Relaxed structures from a DFT study of benzotriazole adsorbed on β-Si3N4(0001) with 6.0 F and 6.0 NH per nm²

They can include metastable forms and reference structures, such as a clean host or a free molecule. Learned potentials proposed many of the starting structures, and made any amorphous part.

A slab (C6F9H32N63Si45), relaxed in r2SCAN+rVV10 with the first 60 atoms held:
155
Lattice="13.1581 0 0 -6.5791 11.3953 0 0 0 29" pbc="T T F"
H 10.907 0.976 5
H 6.859 1.361 5
H 1.971 1.461 5
H 4.328 4.775 5
H 0.28 5.159 5
H 8.55 5.26 5
H -2.251 8.573 5
H 6.859 8.957 5
H 1.971 9.058 5
H 4.546 1.866 5.36
H -0.657 2.727 5.36
H 9.268 3.005 5.359
H -2.033 5.664 5.36
H 5.922 6.525 5.36
H 2.689 6.803 5.359
H 4.546 9.463 5.36
H -0.657 10.323 5.36
H -3.89 10.602 5.359
N 8.772 0 6.197
Si 10.487 0.212 6.197
Si 7.731 1.379 6.197
Si 1.52 2.207 6.197
N -0.203 2.392 6.197
N 4.609 2.426 6.197
N 8.752 2.779 6.197
N 2.193 3.798 6.197
Si 3.908 4.011 6.197
Si 1.152 5.177 6.197
Si 8.099 6.006 6.197
N -1.97 6.225 6.197
N 6.376 6.191 6.197
N 2.173 6.577 6.197
N -4.386 7.597 6.197
Si -2.672 7.809 6.197
Si 7.731 8.975 6.197
Si 1.52 9.804 6.197
N -0.203 9.989 6.197
N 4.609 10.023 6.197
N -4.406 10.375 6.197
N 4.386 0 7.649
N 10.985 1.02 7.649
N 1.97 1.372 7.649
N 6.782 1.406 7.649
Si 5.059 1.591 7.649
Si -1.152 2.42 7.649
Si 9.251 3.586 7.649
N -2.193 3.799 7.649
N 4.406 4.818 7.649
N 0.203 5.205 7.649
N 8.549 5.171 7.649
Si -1.52 5.389 7.649
Si 5.427 6.218 7.649
Si 2.672 7.384 7.649
N 4.386 7.597 7.649
N -2.173 8.617 7.649
N 1.97 8.969 7.649
N 6.782 9.003 7.649
Si 5.059 9.188 7.649
Si -1.152 10.017 7.649
Si -3.908 11.183 7.649
Si 10.487 0.2 9.091
Si 7.737 1.384 9.093
Si 1.511 2.211 9.092
N -0.217 2.387 9.101
N 4.624 2.416 9.107
N 8.755 2.793 9.101
N 2.194 3.798 9.104
Si 3.912 3.999 9.094
Si 1.162 5.184 9.091
Si 8.088 6.011 9.092
N -1.956 6.216 9.103
N 6.359 6.187 9.106
N 2.176 6.594 9.105
N -4.384 7.598 9.107
Si -2.667 7.801 9.094
Si 7.74 8.983 9.092
Si 1.506 9.806 9.095
N -0.221 9.981 9.105
N 4.621 10.011 9.105
N -4.403 10.39 9.103
N 2.192 11.393 9.104
N 10.952 1.024 10.534
N 1.99 1.396 10.536
N 6.798 1.375 10.539
N 4.365 4.828 10.539
N 0.218 5.169 10.536
N 8.572 5.198 10.535
N -2.2 8.62 10.544
N 1.978 8.992 10.545
N 6.795 8.97 10.539
Si 5.08 1.593 10.582
Si -1.166 2.405 10.562
Si 9.247 3.604 10.562
Si -1.498 5.38 10.561
Si 5.411 6.204 10.57
Si 2.659 7.402 10.573
Si 5.077 9.185 10.571
Si -1.16 10.009 10.577
Si -3.908 11.201 10.566
N 4.388 0.003 10.659
N -2.192 3.798 10.655
N 4.382 7.599 10.675
N -0.15 2.368 11.935
N 8.708 2.746 11.937
N 6.435 6.154 11.945
N -1.971 6.279 11.939
N 2.107 6.538 11.947
N 4.619 10.096 11.947
N -4.453 10.335 11.94
Si 10.466 0.227 11.98
Si 7.74 1.358 11.98
Si 1.534 2.215 11.978
N 4.62 2.497 11.956
Si 3.891 4.016 11.984
Si 1.151 5.142 11.982
Si 8.121 6.013 11.979
Si -2.69 7.806 11.975
Si 7.735 8.951 11.979
Si 1.529 9.821 11.989
N -0.156 9.976 11.963
N 2.194 3.79 12.141
N -4.384 7.593 12.138
N 2.197 11.394 12.131
H -0.62 2.583 12.805
H 9.141 3.034 12.805
H -1.942 5.753 12.803
H 5.965 6.377 12.813
H 2.554 6.819 12.811
H 4.617 9.563 12.808
H -0.616 10.355 12.791
H -3.991 10.626 12.794
H 4.68 2.01 12.855
F 10.929 1.068 13.255
F 1.966 1.373 13.257
F 6.816 1.361 13.266
F 4.339 4.87 13.258
F 0.192 5.125 13.258
F 8.616 5.199 13.26
F -2.222 8.588 13.292
F 6.792 8.936 13.268
F 2.042 8.998 13.257
N -2.068 11.305 14.373
N 4.402 1.15 14.712
H -2.929 9.569 14.987
N -2.909 10.567 15.136
C 3.477 1.252 15.717
C -3.59 11.361 16.005
H 3.358 3.365 16.152
C 2.989 2.375 16.388
C -4.57 11.137 16.97
H -4.953 10.148 17.187
C 2.019 2.157 17.344
C 1.54 0.862 17.629
H 1.606 2.997 17.888
H 0.773 0.744 18.385

A slab (C6F9H32N63Si45), relaxed in r2SCAN+rVV10 with the first 60 atoms held:
155
Lattice="13.1581 0 0 -6.5791 11.3953 0 0 0 29" pbc="T T F"
H 10.907 0.976 5
H 6.859 1.361 5
H 1.971 1.461 5
H 4.328 4.775 5
H 0.28 5.159 5
H 8.55 5.26 5
H -2.251 8.573 5
H 6.859 8.957 5
H 1.971 9.058 5
H 4.546 1.866 5.36
H -0.657 2.727 5.36
H 9.268 3.005 5.359
H -2.033 5.664 5.36
H 5.922 6.525 5.36
H 2.689 6.803 5.359
H 4.546 9.463 5.36
H -0.657 10.323 5.36
H -3.89 10.602 5.359
N 8.772 0 6.197
Si 10.487 0.212 6.197
Si 7.731 1.379 6.197
Si 1.52 2.207 6.197
N -0.203 2.392 6.197
N 4.609 2.426 6.197
N 8.752 2.779 6.197
N 2.193 3.798 6.197
Si 3.908 4.011 6.197
Si 1.152 5.177 6.197
Si 8.099 6.006 6.197
N -1.97 6.225 6.197
N 6.376 6.191 6.197
N 2.173 6.577 6.197
N -4.386 7.597 6.197
Si -2.672 7.809 6.197
Si 7.731 8.975 6.197
Si 1.52 9.804 6.197
N -0.203 9.989 6.197
N 4.609 10.023 6.197
N -4.406 10.375 6.197
N 4.386 0 7.649
N 10.985 1.02 7.649
N 1.97 1.372 7.649
N 6.782 1.406 7.649
Si 5.059 1.591 7.649
Si -1.152 2.42 7.649
Si 9.251 3.586 7.649
N -2.193 3.799 7.649
N 4.406 4.818 7.649
N 0.203 5.205 7.649
N 8.549 5.171 7.649
Si -1.52 5.389 7.649
Si 5.427 6.218 7.649
Si 2.672 7.384 7.649
N 4.386 7.597 7.649
N -2.173 8.617 7.649
N 1.97 8.969 7.649
N 6.782 9.003 7.649
Si 5.059 9.188 7.649
Si -1.152 10.017 7.649
Si -3.908 11.183 7.649
N 8.77 0 9.106
Si 10.487 0.201 9.092
Si 7.736 1.386 9.094
Si 1.51 2.21 9.092
N -0.218 2.387 9.102
N 4.621 2.414 9.105
N 8.755 2.794 9.102
N 2.194 3.798 9.105
Si 3.912 3.998 9.094
Si 1.162 5.184 9.091
Si 8.088 6.011 9.092
N -1.958 6.215 9.101
N 6.359 6.186 9.106
N 2.178 6.593 9.105
N -4.386 7.599 9.105
Si -2.669 7.8 9.092
Si 7.739 8.985 9.094
Si 1.507 9.807 9.094
N -0.22 9.982 9.104
N 4.621 10.012 9.105
N -4.404 10.393 9.104
N 10.95 1.026 10.536
N 1.986 1.396 10.538
N 6.793 1.382 10.54
N 4.376 4.817 10.543
N 0.216 5.175 10.536
N 8.572 5.198 10.536
N -2.202 8.619 10.538
N 1.989 8.996 10.542
N 6.797 8.979 10.543
Si 5.074 1.587 10.576
Si -1.166 2.406 10.563
Si 9.247 3.605 10.564
Si -1.501 5.383 10.562
Si 5.415 6.2 10.573
Si 2.665 7.404 10.571
Si 5.079 9.186 10.572
Si -1.162 10.005 10.575
Si -3.913 11.199 10.572
N 4.385 -0.001 10.662
N -2.192 3.798 10.658
N 4.387 7.596 10.676
N -0.15 2.365 11.939
N 8.705 2.747 11.938
N 6.438 6.15 11.947
N -1.975 6.281 11.937
N 2.11 6.546 11.947
N -0.147 9.97 11.949
N 4.606 10.097 11.946
Si 10.46 0.232 11.981
Si 7.729 1.365 11.985
Si 1.536 2.223 11.978
N 4.591 2.477 11.957
Si 3.887 4.014 11.987
Si 1.149 5.152 11.98
Si 8.124 6.017 11.981
Si -2.692 7.812 11.975
Si 7.736 8.955 11.987
Si 1.535 9.824 11.983
N -4.451 10.34 11.953
N 8.769 0.007 12.139
N 2.19 3.801 12.135
N -4.386 7.596 12.136
H 4.553 1.917 12.806
H -0.617 2.612 12.802
H 9.127 3.046 12.808
H -1.966 5.751 12.799
H 5.972 6.393 12.812
H 2.579 6.808 12.805
H 4.622 9.568 12.808
H -0.577 10.309 12.809
H -3.93 10.581 12.792
F 10.931 1.065 13.259
F 2 1.413 13.266
F 6.788 1.391 13.261
F 4.341 4.868 13.257
F 0.193 5.136 13.259
F 8.623 5.199 13.257
F -2.215 8.611 13.265
F 6.767 8.927 13.256
F 2.031 9.005 13.265
N -2.314 11.223 14.646
N -1.14 10.712 14.822
H 1.439 0.032 15.042
C -3.21 10.534 15.434
C -4.594 10.666 15.58
N -1.227 9.709 15.72
H -0.404 9.164 15.915
C -2.508 9.533 16.13
C -5.223 9.769 16.421
H 6.862 9.825 16.548
C -3.138 8.632 16.985
C -4.507 8.77 17.109
H -2.595 7.858 17.512
H 8.109 8.085 17.749

A slab (C6F9H32N63Si45), relaxed in r2SCAN+rVV10 with the first 60 atoms held:
155
Lattice="13.1581 0 0 -6.5791 11.3953 0 0 0 29" pbc="T T F"
H 10.907 0.976 5
H 6.859 1.361 5
H 1.971 1.461 5
H 4.328 4.775 5
H 0.28 5.159 5
H 8.55 5.26 5
H -2.251 8.573 5
H 6.859 8.957 5
H 1.971 9.058 5
H 4.546 1.866 5.36
H -0.657 2.727 5.36
H 9.268 3.005 5.359
H -2.033 5.664 5.36
H 5.922 6.525 5.36
H 2.689 6.803 5.359
H 4.546 9.463 5.36
H -0.657 10.323 5.36
H -3.89 10.602 5.359
N 8.772 0 6.197
Si 10.487 0.212 6.197
Si 7.731 1.379 6.197
Si 1.52 2.207 6.197
N -0.203 2.392 6.197
N 4.609 2.426 6.197
N 8.752 2.779 6.197
N 2.193 3.798 6.197
Si 3.908 4.011 6.197
Si 1.152 5.177 6.197
Si 8.099 6.006 6.197
N -1.97 6.225 6.197
N 6.376 6.191 6.197
N 2.173 6.577 6.197
N -4.386 7.597 6.197
Si -2.672 7.809 6.197
Si 7.731 8.975 6.197
Si 1.52 9.804 6.197
N -0.203 9.989 6.197
N 4.609 10.023 6.197
N -4.406 10.375 6.197
N 4.386 0 7.649
N 10.985 1.02 7.649
N 1.97 1.372 7.649
N 6.782 1.406 7.649
Si 5.059 1.591 7.649
Si -1.152 2.42 7.649
Si 9.251 3.586 7.649
N -2.193 3.799 7.649
N 4.406 4.818 7.649
N 0.203 5.205 7.649
N 8.549 5.171 7.649
Si -1.52 5.389 7.649
Si 5.427 6.218 7.649
Si 2.672 7.384 7.649
N 4.386 7.597 7.649
N -2.173 8.617 7.649
N 1.97 8.969 7.649
N 6.782 9.003 7.649
Si 5.059 9.188 7.649
Si -1.152 10.017 7.649
Si -3.908 11.183 7.649
Si 10.487 0.2 9.091
Si 7.737 1.385 9.091
Si 1.51 2.209 9.094
N -0.218 2.388 9.101
N 4.623 2.416 9.104
N 8.753 2.794 9.102
N 2.194 3.797 9.104
Si 3.911 3.999 9.094
Si 1.162 5.183 9.092
Si 8.088 6.012 9.091
N -1.958 6.216 9.102
N 6.36 6.188 9.105
N 2.177 6.593 9.104
N -4.385 7.599 9.107
Si -2.668 7.8 9.093
Si 7.74 8.987 9.095
Si 1.507 9.806 9.093
N -0.219 9.981 9.102
N 4.621 10.011 9.107
N -4.4 10.392 9.105
N 2.192 11.394 9.105
N 10.949 1.027 10.534
N 1.985 1.395 10.54
N 6.794 1.378 10.537
N 4.37 4.825 10.539
N 0.215 5.174 10.535
N 8.569 5.199 10.536
N -2.197 8.618 10.543
N 1.982 8.991 10.542
N 6.8 8.979 10.545
Si 5.074 1.593 10.578
Si -1.169 2.409 10.561
Si 9.242 3.607 10.564
Si -1.501 5.382 10.561
Si 5.414 6.203 10.571
Si 2.664 7.399 10.572
Si 5.083 9.186 10.573
Si -1.164 10.008 10.567
Si -3.912 11.2 10.576
N 4.388 0.002 10.661
N 10.96 3.8 10.656
N 4.386 7.599 10.675
N -0.157 2.375 11.934
N 8.698 2.748 11.941
N 6.437 6.154 11.946
N -1.974 6.28 11.939
N 2.109 6.54 11.946
N -0.148 9.975 11.948
N 4.615 10.096 11.947
Si 10.468 0.229 11.98
Si 7.738 1.357 11.972
Si 1.527 2.215 11.985
N 4.602 2.492 11.951
Si 3.883 4.018 11.983
Si 1.148 5.145 11.981
Si 8.123 6.019 11.981
Si -2.69 7.81 11.977
Si 7.742 8.961 11.988
Si 1.539 9.821 11.982
N -4.436 10.336 11.957
N 8.777 0.001 12.131
N 2.188 3.794 12.137
N -4.382 7.597 12.141
H 4.536 1.968 12.827
H -0.627 2.582 12.806
H 9.14 3.03 12.807
H -1.957 5.748 12.8
H 5.97 6.403 12.809
H 2.576 6.801 12.805
H 4.652 9.577 12.816
H -0.594 10.391 12.758
H -3.936 10.602 12.805
F 10.927 1.069 13.257
F 6.799 1.331 13.256
F 1.95 1.385 13.264
F 4.338 4.873 13.254
F 0.189 5.137 13.258
F 8.618 5.199 13.259
F -2.204 8.591 13.288
F 6.778 8.929 13.26
F 2.026 9.004 13.265
N -2.32 11.33 14.387
N 4.392 1.174 14.723
H -1.454 9.585 14.974
N -1.469 10.582 15.13
C 5.344 1.264 15.704
C -0.756 11.367 15.979
H 5.509 3.376 16.119
C 5.87 2.382 16.353
C 0.253 11.133 16.913
H 0.63 10.14 17.12
C 6.87 2.155 17.275
C 7.339 0.854 17.55
H 7.314 2.991 17.8
H 8.13 0.729 18.279

A slab (C6F9H32N63Si45), relaxed in r2SCAN+rVV10 with the first 60 atoms held:
155
Lattice="13.1581 0 0 -6.5791 11.3953 0 0 0 29" pbc="T T F"
H 10.907 0.976 5
H 6.859 1.361 5
H 1.971 1.461 5
H 4.328 4.775 5
H 0.28 5.159 5
H 8.55 5.26 5
H -2.251 8.573 5
H 6.859 8.957 5
H 1.971 9.058 5
H 4.546 1.866 5.36
H -0.657 2.727 5.36
H 9.268 3.005 5.359
H -2.033 5.664 5.36
H 5.922 6.525 5.36
H 2.689 6.803 5.359
H 4.546 9.463 5.36
H -0.657 10.323 5.36
H -3.89 10.602 5.359
N 8.772 0 6.197
Si 10.487 0.212 6.197
Si 7.731 1.379 6.197
Si 1.52 2.207 6.197
N -0.203 2.392 6.197
N 4.609 2.426 6.197
N 8.752 2.779 6.197
N 2.193 3.798 6.197
Si 3.908 4.011 6.197
Si 1.152 5.177 6.197
Si 8.099 6.006 6.197
N -1.97 6.225 6.197
N 6.376 6.191 6.197
N 2.173 6.577 6.197
N -4.386 7.597 6.197
Si -2.672 7.809 6.197
Si 7.731 8.975 6.197
Si 1.52 9.804 6.197
N -0.203 9.989 6.197
N 4.609 10.023 6.197
N -4.406 10.375 6.197
N 4.386 0 7.649
N 10.985 1.02 7.649
N 1.97 1.372 7.649
N 6.782 1.406 7.649
Si 5.059 1.591 7.649
Si -1.152 2.42 7.649
Si 9.251 3.586 7.649
N -2.193 3.799 7.649
N 4.406 4.818 7.649
N 0.203 5.205 7.649
N 8.549 5.171 7.649
Si -1.52 5.389 7.649
Si 5.427 6.218 7.649
Si 2.672 7.384 7.649
N 4.386 7.597 7.649
N -2.173 8.617 7.649
N 1.97 8.969 7.649
N 6.782 9.003 7.649
Si 5.059 9.188 7.649
Si -1.152 10.017 7.649
Si -3.908 11.183 7.649
Si 10.487 0.2 9.091
Si 7.737 1.384 9.092
Si 1.51 2.21 9.091
N -0.218 2.388 9.101
N 4.623 2.416 9.106
N 8.753 2.794 9.102
N 2.194 3.798 9.105
Si 3.911 3.999 9.094
Si 1.161 5.184 9.091
Si 8.088 6.011 9.092
N -1.957 6.215 9.102
N 6.359 6.187 9.105
N 2.177 6.593 9.105
N -4.385 7.598 9.106
Si -2.668 7.801 9.093
Si 7.74 8.985 9.093
Si 1.507 9.806 9.094
N -0.22 9.982 9.105
N 4.622 10.012 9.105
N -4.403 10.392 9.104
N 2.192 11.393 9.103
N 10.949 1.027 10.534
N 1.99 1.396 10.536
N 6.796 1.372 10.537
N 4.366 4.829 10.539
N 0.215 5.169 10.536
N 8.57 5.198 10.537
N -2.202 8.621 10.54
N 1.983 8.994 10.543
N 6.798 8.975 10.541
Si 5.078 1.589 10.576
Si -1.169 2.408 10.561
Si 9.242 3.604 10.565
Si -1.502 5.383 10.563
Si 5.414 6.205 10.571
Si 2.663 7.404 10.572
Si 5.081 9.188 10.572
Si -1.161 10.006 10.576
Si -3.91 11.199 10.571
N 4.387 0 10.661
N 10.962 3.799 10.658
N 4.386 7.6 10.676
N -0.152 2.37 11.933
N 4.618 2.495 11.95
N 8.698 2.744 11.939
N 6.436 6.152 11.946
N -1.971 6.283 11.94
N 2.108 6.54 11.945
N 4.618 10.099 11.947
Si 10.465 0.229 11.979
Si 7.734 1.353 11.98
Si 1.531 2.219 11.974
Si 3.89 4.016 11.981
Si 1.15 5.146 11.979
Si 8.123 6.017 11.981
Si -2.687 7.816 11.979
Si 7.736 8.954 11.985
Si 1.533 9.819 11.988
N -0.152 9.969 11.959
N -4.45 10.338 11.95
N 2.194 3.793 12.138
N -4.383 7.596 12.142
N 2.197 11.394 12.132
H 4.697 2.006 12.842
H -0.623 2.581 12.804
H 9.131 3.033 12.807
H -1.943 5.76 12.805
H 5.972 6.414 12.807
H 2.541 6.833 12.812
H 4.636 9.573 12.811
H -0.62 10.28 12.808
H -3.941 10.583 12.794
F 10.928 1.071 13.254
F 6.798 1.344 13.261
F 1.964 1.394 13.262
F 4.339 4.851 13.27
F 0.197 5.128 13.261
F 8.617 5.199 13.26
F -2.212 8.62 13.268
F 6.77 8.918 13.256
F 2.044 8.996 13.257
N 4.188 0.035 14.66
N 4.375 1.305 14.808
H -3.72 8.938 15.096
C -3.466 11.058 15.435
C -4.094 9.821 15.597
N 3.461 1.788 15.673
H 3.436 2.779 15.849
C 2.622 0.807 16.091
C -5.212 9.786 16.407
H 7.419 8.85 16.544
C 1.5 0.774 16.916
C -5.695 10.94 17.053
H 1.119 1.659 17.409
H 6.578 10.861 17.672
